Relaxed structures from a DFT study of these cases:
- interstitial Ru in Ru2Al3 (I4/mmm)
- Al vacancy in Ru2Al3 (I4/mmm)
- Ru vacancy in Ru2Al3 (I4/mmm)
- Ru on Al's site in Ru2Al3 (I4/mmm)
- Al on Ru's site in Ru2Al3 (I4/mmm)
- interstitial Al in Ru2Al3 (I4/mmm)

They can include metastable forms and reference structures, such as a clean host or a free molecule. Learned potentials proposed many of the starting structures, and made any amorphous part.

A periodic cell (Al146Ru98), relaxed in r2SCAN:
244
Lattice="0 0 -14.2891 -10.7692 -10.7692 7.1445 -10.7692 10.7692 7.1445" pbc="T T T"
Al 0 0.001 -14.286
Ru -1.541 -1.536 -12.766
Ru -1.541 1.54 -12.781
Al -3.082 -3.077 -11.518
Al -3.084 0.007 -11.523
Al -3.081 3.077 -11.521
Al -4.617 -4.617 -9.914
Al -4.617 -1.537 -9.914
Al -1.541 -1.536 -9.931
Al -4.623 1.547 -9.914
Al -1.54 1.54 -9.914
Al -4.615 4.614 -9.915
Ru -6.151 -3.077 -8.651
Ru -3.077 -3.077 -8.661
Ru -6.152 0.001 -8.653
Ru -3.08 0.004 -8.661
Ru 0 0.001 -8.661
Ru -6.161 3.084 -8.657
Ru -3.078 3.075 -8.653
Al -1.565 -1.512 -7.153
Al -7.72 4.643 -7.165
Al -7.69 -7.691 -7.146
Al -7.692 -4.616 -7.144
Al -7.692 -1.538 -7.144
Al -4.599 -1.54 -7.135
Al -7.69 1.537 -7.146
Al -4.605 1.528 -7.137
Al -1.537 1.522 -7.135
Al -10.769 4.615 -7.141
Al -4.614 4.613 -7.146
Al -7.691 7.692 -7.141
Ru -9.228 -9.23 -5.637
Ru -12.309 -6.155 -5.632
Ru -9.23 -6.155 -5.632
Ru -6.149 -6.151 -5.631
Ru -12.309 -3.077 -5.632
Ru -9.23 -3.077 -5.632
Ru -6.148 -3.077 -5.633
Ru -12.309 0.001 -5.632
Ru -9.23 0.001 -5.632
Ru -6.149 -0.003 -5.631
Ru -3.059 -0.018 -5.604
Ru -12.31 3.076 -5.637
Ru -9.228 3.076 -5.637
Ru -6.151 3.074 -5.639
Ru -3.074 3.072 -5.631
Ru -12.31 6.151 -5.621
Ru -9.228 6.151 -5.621
Ru -6.153 6.151 -5.637
Al -10.769 -10.764 -4.373
Al -10.769 -7.695 -4.377
Al -13.848 -4.616 -4.374
Al -10.769 -4.617 -4.373
Al -7.691 -4.616 -4.374
Al -4.611 -4.61 -4.367
Al -13.848 -1.538 -4.374
Al -10.769 -1.537 -4.373
Al -7.691 -1.538 -4.374
Al -4.611 -1.544 -4.367
Al -13.85 1.539 -4.376
Al -10.769 1.542 -4.377
Al -7.689 1.539 -4.376
Al -4.607 1.53 -4.37
Al -1.533 1.534 -4.367
Al -13.853 4.608 -4.379
Al -10.769 4.61 -4.373
Al -7.685 4.608 -4.379
Al -4.616 4.612 -4.376
Al -10.769 7.692 -4.367
Al -9.229 -9.229 -2.77
Al -12.308 -6.158 -2.77
Al -9.231 -6.158 -2.77
Al -6.154 -6.156 -2.771
Al -15.383 -3.077 -2.77
Al -12.307 -3.077 -2.771
Al -9.231 -3.077 -2.771
Al -6.155 -3.077 -2.77
Al -15.384 0.002 -2.771
Al -12.308 0.004 -2.77
Al -9.231 0.004 -2.77
Al -6.154 0.002 -2.771
Al -3.048 -0.029 -2.778
Al -15.393 3.069 -2.769
Al -12.309 3.075 -2.77
Al -9.229 3.075 -2.77
Al -6.146 3.069 -2.769
Al -3.079 3.077 -2.771
Al -12.311 6.151 -2.786
Al -9.228 6.151 -2.786
Al -6.152 6.153 -2.77
Ru -10.769 7.692 -1.557
Ru -10.769 -7.695 -1.506
Ru -16.918 -4.614 -1.514
Ru -13.845 -4.616 -1.512
Ru -10.769 -4.617 -1.513
Ru -7.693 -4.616 -1.512
Ru -4.62 -4.614 -1.514
Ru -16.918 -1.539 -1.514
Ru -13.845 -1.538 -1.512
Ru -10.769 -1.537 -1.513
Ru -7.693 -1.538 -1.512
Ru -4.62 -1.539 -1.514
Ru -16.931 1.531 -1.513
Ru -13.847 1.54 -1.508
Ru -10.769 1.542 -1.506
Ru -7.691 1.54 -1.508
Ru -4.608 1.531 -1.513
Ru -16.921 4.614 -1.508
Ru -13.85 4.612 -1.516
Ru -10.769 4.615 -1.516
Ru -7.689 4.612 -1.516
Ru -4.617 4.614 -1.508
Ru -7.692 7.692 -1.516
Al -12.308 -6.154 0.001
Al -9.23 -6.154 0.001
Al -6.155 -6.156 -0.001
Al -15.384 -3.077 -0.001
Al -12.307 -3.077 0
Al -9.231 -3.077 0
Al -6.155 -3.077 -0.001
Al -3.078 -3.077 0.003
Al -18.489 -0.027 -0.02
Al -15.383 0.002 -0.001
Al -12.308 0.001 0.001
Al -9.23 0.001 0.001
Al -6.155 0.002 -0.001
Al -3.049 -0.027 -0.02
Al -15.374 3.087 0.007
Al -12.306 3.093 0.009
Al -9.232 3.093 0.009
Al -6.164 3.087 0.007
Al -3.079 3.078 -0.001
Al -12.334 6.127 -0.009
Al -9.204 6.127 -0.009
Al -15.369 6.155 0.009
Al -6.17 6.155 0.009
Ru -10.769 7.692 1.323
Ru -10.769 -7.698 1.512
Ru -7.695 -7.697 1.513
Ru -13.847 -4.616 1.513
Ru -10.769 -4.616 1.513
Ru -7.691 -4.616 1.513
Ru -4.617 -4.618 1.508
Ru -19.997 -1.536 1.524
Ru -16.922 -1.536 1.508
Ru -13.847 -1.538 1.513
Ru -10.769 -1.537 1.513
Ru -7.691 -1.538 1.513
Ru -4.617 -1.536 1.508
Ru -16.92 1.542 1.506
Ru -13.843 1.543 1.513
Ru -10.769 1.544 1.512
Ru -7.695 1.543 1.513
Ru -4.619 1.542 1.506
Ru -13.828 4.634 1.54
Ru -10.769 4.643 1.529
Ru -7.71 4.634 1.54
Ru -4.62 4.618 1.513
Ru -13.819 7.692 1.529
Ru -7.719 7.692 1.529
Ru -10.769 10.742 1.529
Al -9.236 -9.235 2.777
Al -12.308 -6.155 2.771
Al -9.23 -6.155 2.771
Al -18.457 -3.077 2.771
Al -15.388 -3.077 2.768
Al -12.309 -3.077 2.772
Al -9.229 -3.077 2.772
Al -6.151 -3.077 2.768
Al -18.454 0.007 2.766
Al -15.385 0.004 2.768
Al -12.308 0.002 2.771
Al -9.23 0.002 2.771
Al -6.153 0.004 2.768
Al -18.458 3.077 2.768
Al -15.376 3.086 2.774
Al -12.302 3.081 2.777
Al -9.236 3.081 2.777
Al -6.163 3.086 2.774
Al -12.212 6.249 2.831
Al -9.326 6.249 2.831
Al -6.158 6.159 2.777
Al -12.212 9.135 2.831
Al -9.326 9.135 2.831
Al -10.769 -7.691 4.374
Al -7.691 -7.692 4.374
Al -13.85 -4.615 4.375
Al -10.769 -4.615 4.374
Al -7.688 -4.615 4.375
Al -19.997 -1.536 4.358
Al -16.921 -1.537 4.375
Al -13.85 -1.539 4.375
Al -10.769 -1.539 4.374
Al -7.688 -1.539 4.375
Al -16.915 1.547 4.375
Al -13.848 1.538 4.374
Al -10.769 1.537 4.374
Al -7.691 1.538 4.374
Al -13.817 4.644 4.367
Al -10.769 4.622 4.393
Al -7.721 4.644 4.367
Al -13.839 7.692 4.393
Al -7.699 7.692 4.393
Al -10.769 10.762 4.393
Ru -12.307 -9.226 5.631
Ru -9.232 -9.226 5.631
Ru -12.308 -6.153 5.632
Ru -9.23 -6.153 5.632
Ru -15.388 -3.077 5.638
Ru -12.309 -3.077 5.632
Ru -9.229 -3.077 5.632
Ru -18.458 0.004 5.628
Ru -15.386 0.001 5.636
Ru -12.308 -0.001 5.632
Ru -9.23 -0.001 5.632
Ru -18.46 3.075 5.636
Ru -15.377 3.084 5.632
Ru -12.307 3.072 5.631
Ru -9.232 3.072 5.631
Ru -12.282 6.179 5.634
Ru -9.256 6.179 5.634
Ru -12.282 9.205 5.634
Ru -9.256 9.205 5.634
Al -10.769 -7.691 7.143
Al -13.847 -4.616 7.146
Al -10.769 -4.615 7.145
Al -19.973 -1.512 7.136
Al -13.847 -1.538 7.146
Al -10.769 -1.539 7.145
Al -13.848 1.537 7.143
Al -10.769 1.537 7.143
Al -13.819 4.643 7.124
Al -10.769 7.692 7.112
Al -16.939 -1.54 7.154
Al -20.001 1.522 7.154
Al -16.933 1.528 7.152
Ru -15.39 -3.077 8.656
Ru -18.48 -0.018 8.685
Ru -15.389 -0.003 8.658
Ru -15.388 3.074 8.65
Al -16.928 -1.544 9.922
Al -16.932 1.53 9.919
Al -16.923 4.612 9.913
Al -18.49 -0.029 11.511

A periodic cell (Al147Ru97), relaxed in r2SCAN:
244
Lattice="0 0 -14.2891 -10.7692 -10.7692 7.1445 -10.7692 10.7692 7.1445" pbc="T T T"
Ru -1.541 -1.536 -12.751
Ru -1.54 1.541 -12.774
Al -3.084 -3.077 -11.509
Al -3.089 0.012 -11.514
Al -3.08 3.08 -11.519
Al -4.62 -4.615 -9.917
Al -4.62 -1.539 -9.917
Al -1.55 -1.527 -9.923
Al -4.628 1.551 -9.92
Al -4.621 4.619 -9.917
Ru -6.157 -6.158 -8.659
Ru -6.152 -3.077 -8.651
Ru -6.157 0.004 -8.659
Ru -3.087 0.01 -8.667
Ru -6.161 3.084 -8.661
Ru -3.081 3.08 -8.659
Ru -6.163 6.158 -8.662
Al -4.618 -1.523 -7.151
Al -1.568 -1.509 -7.174
Al -1.554 1.541 -7.151
Al -10.769 -10.762 -7.129
Al -7.694 -7.694 -7.147
Al -7.694 -4.619 -7.146
Al -7.694 -1.535 -7.146
Al -7.694 1.54 -7.147
Al -4.613 1.536 -7.144
Al -10.769 4.608 -7.129
Al -7.688 4.611 -7.138
Al -4.617 4.617 -7.147
Al -10.769 7.692 -7.089
Ru -9.229 -9.228 -5.63
Ru -12.308 -6.154 -5.633
Ru -9.23 -6.154 -5.633
Ru -6.149 -6.15 -5.632
Ru -12.307 -3.077 -5.632
Ru -9.231 -3.077 -5.632
Ru -6.154 -3.077 -5.636
Ru -12.308 0 -5.633
Ru -9.23 0 -5.633
Ru -6.149 -0.004 -5.632
Ru -3.059 -0.018 -5.629
Ru -12.309 3.075 -5.63
Ru -9.229 3.075 -5.63
Ru -6.147 3.07 -5.634
Ru -3.073 3.072 -5.632
Ru -12.31 6.152 -5.606
Ru -9.229 6.152 -5.606
Ru -6.152 6.152 -5.63
Al -10.769 -10.762 -4.365
Al -10.769 -7.69 -4.375
Al -7.689 -7.689 -4.374
Al -13.847 -4.615 -4.374
Al -10.769 -4.616 -4.374
Al -7.691 -4.615 -4.374
Al -4.609 -4.607 -4.372
Al -13.847 -1.539 -4.374
Al -10.769 -1.538 -4.374
Al -7.691 -1.539 -4.374
Al -4.609 -1.547 -4.372
Al -13.849 1.535 -4.374
Al -10.769 1.536 -4.375
Al -7.689 1.535 -4.374
Al -4.604 1.527 -4.374
Al -1.53 1.532 -4.372
Al -13.858 4.603 -4.369
Al -10.769 4.608 -4.365
Al -7.68 4.603 -4.369
Al -4.612 4.612 -4.374
Al -10.769 7.692 -4.356
Al -12.307 -9.226 -2.773
Al -9.231 -9.226 -2.773
Al -12.308 -6.154 -2.77
Al -9.231 -6.154 -2.77
Al -6.148 -6.15 -2.773
Al -15.386 -3.077 -2.771
Al -12.308 -3.077 -2.771
Al -9.231 -3.077 -2.771
Al -6.152 -3.077 -2.771
Al -15.39 -0.004 -2.773
Al -12.308 0 -2.77
Al -9.231 0 -2.77
Al -6.148 -0.004 -2.773
Al -3.056 -0.021 -2.78
Al -15.397 3.064 -2.775
Al -12.307 3.073 -2.773
Al -9.231 3.073 -2.773
Al -6.141 3.064 -2.775
Al -3.073 3.071 -2.773
Al -12.319 6.142 -2.779
Al -9.219 6.142 -2.779
Ru -10.769 -7.694 -1.507
Ru -7.688 -7.689 -1.514
Ru -13.849 -4.614 -1.513
Ru -10.769 -4.616 -1.511
Ru -7.69 -4.614 -1.513
Ru -16.932 -1.543 -1.518
Ru -13.849 -1.539 -1.513
Ru -10.769 -1.538 -1.511
Ru -7.69 -1.539 -1.513
Ru -4.606 -1.543 -1.518
Ru -1.54 -1.537 -1.463
Ru -16.931 1.531 -1.516
Ru -13.85 1.536 -1.514
Ru -10.769 1.54 -1.507
Ru -7.688 1.536 -1.514
Ru -4.608 1.531 -1.516
Ru -1.534 1.529 -1.518
Ru -13.856 4.605 -1.522
Ru -10.769 4.624 -1.503
Ru -7.682 4.605 -1.522
Ru -4.613 4.611 -1.514
Ru -13.838 7.692 -1.503
Ru -10.769 7.692 -1.501
Ru -7.701 7.692 -1.503
Ru -10.769 10.761 -1.503
Al -12.311 -6.153 -0.001
Al -9.227 -6.153 -0.001
Al -6.152 -6.152 -0.002
Al -18.455 -3.077 0.015
Al -15.387 -3.077 -0.002
Al -12.308 -3.077 0
Al -9.23 -3.077 0
Al -6.152 -3.077 -0.002
Al -3.084 -3.077 0.015
Al -18.457 0.004 0.007
Al -15.387 -0.001 -0.002
Al -12.311 -0.001 -0.001
Al -9.227 -0.001 -0.001
Al -6.152 -0.001 -0.002
Al -3.081 0.004 0.007
Al -15.383 3.079 0.001
Al -12.323 3.074 -0.007
Al -9.215 3.074 -0.007
Al -6.156 3.079 0.001
Al -3.076 3.075 -0.002
Al -15.387 6.138 -0.007
Al -12.338 6.124 -0.03
Al -9.201 6.124 -0.03
Al -6.151 6.138 -0.007
Ru -10.769 -7.692 1.508
Ru -7.696 -7.697 1.512
Ru -13.846 -4.616 1.512
Ru -10.769 -4.615 1.513
Ru -7.692 -4.616 1.512
Ru -4.618 -4.617 1.515
Ru -19.998 -1.536 1.539
Ru -16.921 -1.537 1.515
Ru -13.846 -1.538 1.512
Ru -10.769 -1.539 1.513
Ru -7.692 -1.538 1.512
Ru -4.618 -1.537 1.515
Ru -16.916 1.545 1.51
Ru -13.842 1.543 1.512
Ru -10.769 1.538 1.508
Ru -7.696 1.543 1.512
Ru -4.622 1.545 1.51
Ru -13.828 4.633 1.516
Ru -10.769 4.628 1.489
Ru -7.71 4.633 1.516
Ru -4.62 4.619 1.512
Ru -13.833 7.692 1.489
Ru -7.705 7.692 1.489
Ru -10.769 10.756 1.489
Al -12.25 6.211 2.719
Al -9.288 6.211 2.719
Al -12.25 9.173 2.719
Al -9.288 9.173 2.719
Al -9.239 -9.237 2.773
Al -12.307 -6.155 2.771
Al -9.231 -6.155 2.771
Al -6.157 -6.157 2.77
Al -18.454 -3.077 2.78
Al -15.382 -3.077 2.769
Al -12.308 -3.077 2.77
Al -9.231 -3.077 2.77
Al -6.156 -3.077 2.769
Al -18.449 0.012 2.776
Al -15.381 0.003 2.77
Al -12.307 0.001 2.771
Al -9.231 0.001 2.771
Al -6.157 0.003 2.77
Al -15.374 3.088 2.77
Al -12.299 3.083 2.773
Al -9.239 3.083 2.773
Al -6.165 3.088 2.77
Al -6.16 6.162 2.773
Al -10.769 -7.694 4.374
Al -7.696 -7.698 4.372
Al -16.919 -4.615 4.372
Al -13.846 -4.616 4.374
Al -10.769 -4.615 4.374
Al -7.692 -4.616 4.374
Al -19.988 -1.527 4.366
Al -16.919 -1.539 4.372
Al -13.846 -1.538 4.374
Al -10.769 -1.538 4.374
Al -7.692 -1.538 4.374
Al -13.842 1.544 4.372
Al -10.769 1.54 4.374
Al -7.696 1.544 4.372
Al -16.91 1.551 4.369
Al -13.825 4.637 4.364
Al -10.769 4.647 4.375
Al -7.714 4.637 4.364
Al -13.815 7.692 4.375
Al -7.724 7.692 4.375
Al -10.769 10.738 4.375
Al -10.769 7.692 4.52
Ru -12.307 -6.156 5.631
Ru -9.232 -6.156 5.631
Ru -15.386 -3.077 5.638
Ru -12.308 -3.077 5.633
Ru -9.23 -3.077 5.633
Ru -18.451 0.01 5.622
Ru -15.382 0.004 5.63
Ru -12.307 0.003 5.631
Ru -9.232 0.003 5.631
Ru -15.377 3.084 5.629
Ru -12.303 3.086 5.627
Ru -9.235 3.086 5.627
Ru -15.375 6.158 5.627
Ru -12.309 6.152 5.681
Ru -9.229 6.152 5.681
Al -10.769 -7.694 7.142
Al -13.845 -4.619 7.144
Al -10.769 -4.616 7.144
Al -19.97 -1.509 7.115
Al -16.92 -1.523 7.138
Al -13.845 -1.535 7.144
Al -10.769 -1.538 7.144
Al -19.984 1.541 7.138
Al -16.925 1.536 7.145
Al -13.845 1.54 7.142
Al -10.769 1.541 7.142
Al -13.85 4.611 7.151
Ru -15.384 -3.077 8.653
Ru -18.479 -0.018 8.661
Ru -15.389 -0.004 8.657
Ru -15.391 3.07 8.655
Al -16.93 -1.547 9.918
Al -16.934 1.527 9.915
Al -18.483 -0.021 11.509
Ru -19.998 -1.537 12.826
Ru -20.004 1.529 12.771

A periodic cell (Al148Ru97), relaxed in r2SCAN:
245
Lattice="0 0 -14.2891 -10.7692 -10.7692 7.1445 -10.7692 10.7692 7.1445" pbc="T T T"
Ru -1.539 -1.538 -12.768
Ru -1.539 1.54 -12.772
Al -3.08 -3.077 -11.511
Al -3.081 0.004 -11.509
Al -4.626 -4.613 -9.925
Al -4.626 -1.541 -9.925
Al -4.628 1.551 -9.927
Al -4.619 4.617 -9.915
Ru -6.152 -3.077 -8.651
Ru -6.154 0.003 -8.66
Ru -3.092 0.015 -8.684
Ru -3.08 3.078 -8.66
Ru -6.153 6.155 -8.65
Ru -3.077 -3.077 -8.648
Ru 0 0 -8.648
Ru -6.15 3.073 -8.646
Al -4.617 -1.529 -7.152
Al -1.644 -1.433 -7.2
Al -1.548 1.541 -7.152
Al -10.769 -10.764 -7.132
Al -10.769 -7.688 -7.142
Al -7.693 -7.688 -7.142
Al -7.692 -4.62 -7.148
Al -7.692 -1.534 -7.148
Al -10.769 1.534 -7.142
Al -7.693 1.534 -7.142
Al -4.614 1.538 -7.147
Al -10.769 4.61 -7.132
Al -7.689 4.612 -7.132
Al -10.769 7.692 -7.127
Ru -9.23 -9.229 -5.627
Ru -12.309 -6.15 -5.633
Ru -9.229 -6.15 -5.633
Ru -6.147 -6.148 -5.633
Ru -12.311 -3.077 -5.633
Ru -9.227 -3.077 -5.633
Ru -6.14 -3.077 -5.64
Ru -12.309 -0.003 -5.633
Ru -9.229 -0.003 -5.633
Ru -6.147 -0.006 -5.633
Ru -3.075 -0.002 -5.632
Ru -12.308 3.075 -5.627
Ru -9.23 3.075 -5.627
Ru -6.151 3.074 -5.634
Ru -3.071 3.07 -5.633
Ru -12.308 6.153 -5.624
Ru -9.23 6.153 -5.624
Ru -6.152 6.153 -5.627
Ru -9.23 9.231 -5.624
Al -10.769 -10.766 -4.367
Al -13.849 -7.687 -4.376
Al -10.769 -7.685 -4.377
Al -7.69 -7.687 -4.376
Al -13.851 -4.613 -4.374
Al -10.769 -4.614 -4.374
Al -7.688 -4.613 -4.374
Al -4.607 -4.607 -4.372
Al -13.851 -1.541 -4.374
Al -10.769 -1.54 -4.374
Al -7.688 -1.541 -4.374
Al -4.607 -1.546 -4.372
Al -13.849 1.533 -4.376
Al -10.769 1.531 -4.377
Al -7.69 1.533 -4.376
Al -4.618 1.541 -4.379
Al -1.53 1.53 -4.372
Al -13.85 4.611 -4.364
Al -10.769 4.613 -4.367
Al -7.688 4.611 -4.364
Al -10.769 7.692 -4.41
Al -1.584 -1.493 -4.302
Al -12.305 -9.22 -2.78
Al -9.233 -9.22 -2.78
Al -12.308 -6.153 -2.771
Al -9.23 -6.153 -2.771
Al -6.15 -6.152 -2.77
Al -15.387 -3.077 -2.769
Al -12.308 -3.077 -2.771
Al -9.231 -3.077 -2.771
Al -6.151 -3.077 -2.769
Al -15.388 -0.002 -2.77
Al -12.308 -0.001 -2.771
Al -9.23 -0.001 -2.771
Al -6.15 -0.002 -2.77
Al -15.397 3.065 -2.783
Al -12.305 3.067 -2.78
Al -9.233 3.067 -2.78
Al -6.142 3.065 -2.783
Al -3.075 3.074 -2.77
Al -12.295 6.166 -2.765
Al -9.243 6.166 -2.765
Al -12.295 9.218 -2.765
Al -9.243 9.218 -2.765
Al -3.081 -3.077 -2.75
Al -3.101 0.024 -2.747
Ru -10.769 -7.694 -1.507
Ru -13.848 -4.615 -1.514
Ru -10.769 -4.616 -1.51
Ru -7.69 -4.615 -1.514
Ru -4.616 -4.615 -1.506
Ru -16.922 -1.539 -1.506
Ru -13.848 -1.539 -1.514
Ru -10.769 -1.538 -1.51
Ru -7.69 -1.539 -1.514
Ru -4.616 -1.539 -1.506
Ru -1.545 -1.532 -1.503
Ru -16.919 1.543 -1.502
Ru -13.849 1.538 -1.516
Ru -10.769 1.54 -1.507
Ru -7.689 1.538 -1.516
Ru -4.62 1.543 -1.502
Ru -1.538 1.539 -1.506
Ru -16.924 4.613 -1.516
Ru -13.861 4.6 -1.54
Ru -10.769 4.616 -1.504
Ru -7.677 4.6 -1.54
Ru -4.615 4.613 -1.516
Ru -7.692 7.692 -1.504
Ru -10.769 7.692 -1.338
Al -12.413 6.048 -0.056
Al -9.125 6.048 -0.056
Al -15.38 -6.154 0.002
Al -12.312 -6.154 -0.003
Al -9.227 -6.154 -0.003
Al -6.158 -6.154 0.002
Al -18.456 -3.077 0.013
Al -15.381 -3.077 0.003
Al -12.308 -3.077 -0.001
Al -9.231 -3.077 -0.001
Al -6.158 -3.077 0.003
Al -3.082 -3.077 0.013
Al -18.458 0.003 0.012
Al -15.38 0 0.002
Al -12.312 0 -0.003
Al -9.227 0 -0.003
Al -6.158 0 0.002
Al -3.08 0.003 0.012
Al -15.384 3.078 -0.003
Al -12.317 3.075 -0.007
Al -9.221 3.075 -0.007
Al -6.155 3.078 -0.003
Al -15.387 6.144 -0.007
Al -6.152 6.144 -0.007
Al -10.769 7.692 1.37
Ru -10.769 -7.706 1.504
Ru -7.698 -7.699 1.511
Ru -13.843 -4.617 1.512
Ru -10.769 -4.619 1.512
Ru -7.696 -4.617 1.512
Ru -4.617 -4.616 1.517
Ru -16.921 -1.538 1.517
Ru -13.843 -1.537 1.512
Ru -10.769 -1.535 1.512
Ru -7.696 -1.537 1.512
Ru -4.617 -1.538 1.517
Ru -16.92 1.541 1.511
Ru -13.841 1.545 1.511
Ru -7.698 1.545 1.511
Ru -4.618 1.541 1.511
Ru -10.769 1.553 1.504
Ru -13.844 4.617 1.513
Ru -7.694 4.617 1.513
Ru -4.622 4.621 1.511
Ru -10.769 4.692 1.513
Ru -13.769 7.692 1.513
Ru -7.769 7.692 1.513
Ru -10.769 10.692 1.513
Al -9.239 -9.239 2.772
Al -15.379 -6.157 2.769
Al -12.306 -6.158 2.771
Al -9.233 -6.158 2.771
Al -6.159 -6.157 2.769
Al -18.459 -3.077 2.778
Al -15.377 -3.077 2.768
Al -12.306 -3.077 2.771
Al -9.233 -3.077 2.771
Al -6.161 -3.077 2.768
Al -18.457 0.004 2.78
Al -15.379 0.003 2.769
Al -12.306 0.005 2.771
Al -9.233 0.005 2.771
Al -6.159 0.003 2.769
Al -15.388 3.074 2.766
Al -12.3 3.085 2.772
Al -9.239 3.085 2.772
Al -6.151 3.074 2.766
Al -12.354 6.108 2.842
Al -9.185 6.108 2.842
Al -6.162 6.162 2.772
Al -10.769 -10.766 4.395
Al -10.769 -7.695 4.375
Al -7.694 -7.696 4.374
Al -16.913 -4.613 4.364
Al -13.845 -4.616 4.373
Al -10.769 -4.615 4.374
Al -7.693 -4.616 4.373
Al -16.913 -1.541 4.364
Al -13.845 -1.538 4.373
Al -10.769 -1.538 4.374
Al -7.693 -1.538 4.373
Al -13.844 1.542 4.374
Al -10.769 1.541 4.375
Al -7.694 1.542 4.374
Al -16.911 1.551 4.362
Al -13.87 4.591 4.398
Al -10.769 4.612 4.395
Al -7.668 4.591 4.398
Al -10.769 7.692 4.467
Ru -9.231 -9.23 5.639
Ru -12.307 -6.156 5.631
Ru -9.232 -6.156 5.631
Ru -15.386 -3.077 5.638
Ru -12.308 -3.077 5.634
Ru -9.23 -3.077 5.634
Ru -18.447 0.015 5.605
Ru -15.384 0.003 5.629
Ru -12.307 0.002 5.631
Ru -9.232 0.002 5.631
Ru -18.459 3.078 5.629
Ru -15.389 3.073 5.643
Ru -12.307 3.076 5.639
Ru -9.231 3.076 5.639
Ru -12.314 6.148 5.642
Ru -9.225 6.148 5.642
Al -13.846 -7.688 7.147
Al -13.846 -4.62 7.142
Al -10.769 -4.616 7.143
Al -16.921 -1.529 7.137
Al -13.846 -1.534 7.142
Al -10.769 -1.538 7.143
Al -19.895 -1.433 7.089
Al -19.99 1.541 7.137
Al -16.924 1.538 7.142
Al -13.846 1.534 7.147
Al -13.849 4.612 7.157
Ru -15.399 -3.077 8.649
Ru -18.463 -0.002 8.658
Ru -15.391 -0.006 8.656
Ru -15.388 3.074 8.655
Al -16.931 -1.546 9.917
Al -16.92 1.541 9.91
Al -19.954 -1.493 9.987
Al -18.458 -3.077 11.54
Al -18.437 0.024 11.542
Ru -19.994 -1.532 12.786
